Relaxed structures: P63/mmc Sc2O2S(0001) on R-3c Al2O3(0001)

7 cells of Sc2O2S(0001) on 4 of Al2O3(0001), with [1-540] along [1-210]; the film is strained by +1.8% and +1.8% in the plane and −1.1% along its normal. The learned potential PET-MAD placed the film on the substrate, for up to three pairs of terminations. DFT then relaxed up to 6 Å on each side of the interface, with the rest of the substrate held and the rest of the film rigid, and the same atoms of each slab alone.

The strained slab of P63/mmc Sc2O2S(0001) alone (42 O, 21 S and 42 Sc atoms), relaxed in r2SCAN+rVV10:
105
Lattice="9.4981 0 0 -4.7491 8.2256 0 0 0 30.24" pbc="T T F"
O 3.447 0.525 6.621
O 6.841 1.698 6.622
O 0.734 2.875 6.62
O 4.125 4.049 6.621
O -1.983 5.226 6.623
O 1.412 6.398 6.621
O 4.805 7.574 6.622
Sc 5.481 0.135 7.174
Sc -0.627 1.308 7.174
Sc 2.768 2.484 7.173
Sc 6.16 3.663 7.175
Sc 0.055 4.835 7.172
Sc 3.446 6.009 7.174
Sc -2.66 7.185 7.173
S 1.412 0.914 8.945
S 4.804 2.088 8.945
S -1.302 3.263 8.944
S 2.089 4.438 8.944
S 5.482 5.613 8.945
S -0.622 6.789 8.945
S 2.769 7.963 8.944
Sc 5.484 0.131 10.719
Sc -0.621 1.305 10.72
Sc 2.771 2.481 10.719
Sc 6.163 3.655 10.72
Sc 0.057 4.831 10.719
Sc 3.449 6.006 10.72
Sc -2.656 7.181 10.719
O 3.449 0.521 11.22
O 6.841 1.696 11.22
O 0.735 2.871 11.22
O 4.128 4.046 11.22
O -1.979 5.221 11.22
O 1.414 6.396 11.22
O 4.806 7.571 11.22
O 5.484 0.13 12.83
O -0.622 1.305 12.83
O 2.771 2.48 12.83
O 6.163 3.655 12.83
O 0.057 4.83 12.83
O 3.449 6.005 12.83
O -2.657 7.18 12.83
Sc 3.449 0.521 13.338
Sc 6.841 1.696 13.338
Sc 0.736 2.871 13.338
Sc 4.128 4.046 13.338
Sc -1.978 5.221 13.338
Sc 1.414 6.396 13.338
Sc 4.806 7.571 13.338
S 1.413 0.911 15.119
S 4.806 2.087 15.119
S -1.3 3.262 15.119
S 2.092 4.437 15.119
S 5.484 5.612 15.119
S -0.622 6.787 15.119
S 2.77 7.962 15.119
Sc 3.449 0.521 16.901
Sc 6.842 1.696 16.901
Sc 0.736 2.871 16.901
Sc 4.128 4.046 16.901
Sc -1.978 5.221 16.901
Sc 1.414 6.396 16.901
Sc 4.806 7.571 16.901
O 5.485 0.129 17.408
O -0.621 1.304 17.408
O 2.771 2.479 17.408
O 6.163 3.654 17.408
O 0.057 4.83 17.408
O 3.449 6.005 17.408
O -2.656 7.18 17.408
O 3.444 0.52 19.021
O 6.837 1.695 19.021
O 0.731 2.87 19.021
O 4.123 4.045 19.021
O -1.983 5.22 19.021
O 1.409 6.395 19.021
O 4.801 7.57 19.021
Sc 5.481 0.127 19.521
Sc -0.625 1.302 19.521
Sc 2.767 2.478 19.521
Sc 6.159 3.653 19.521
Sc 0.053 4.828 19.521
Sc 3.446 6.003 19.521
Sc -2.66 7.178 19.521
S 1.409 0.911 21.296
S 4.802 2.086 21.296
S -1.304 3.261 21.296
S 2.088 4.436 21.296
S 5.48 5.612 21.296
S -0.626 6.787 21.296
S 2.766 7.962 21.296
Sc 5.479 0.129 23.067
Sc -0.626 1.304 23.067
Sc 2.766 2.479 23.067
Sc 6.158 3.654 23.067
Sc 0.052 4.829 23.067
Sc 3.444 6.004 23.067
Sc -2.662 7.179 23.067
O 3.446 0.522 23.62
O 6.838 1.697 23.62
O 0.732 2.872 23.62
O 4.124 4.047 23.62
O -1.982 5.223 23.62
O 1.41 6.397 23.62
O 4.802 7.573 23.62
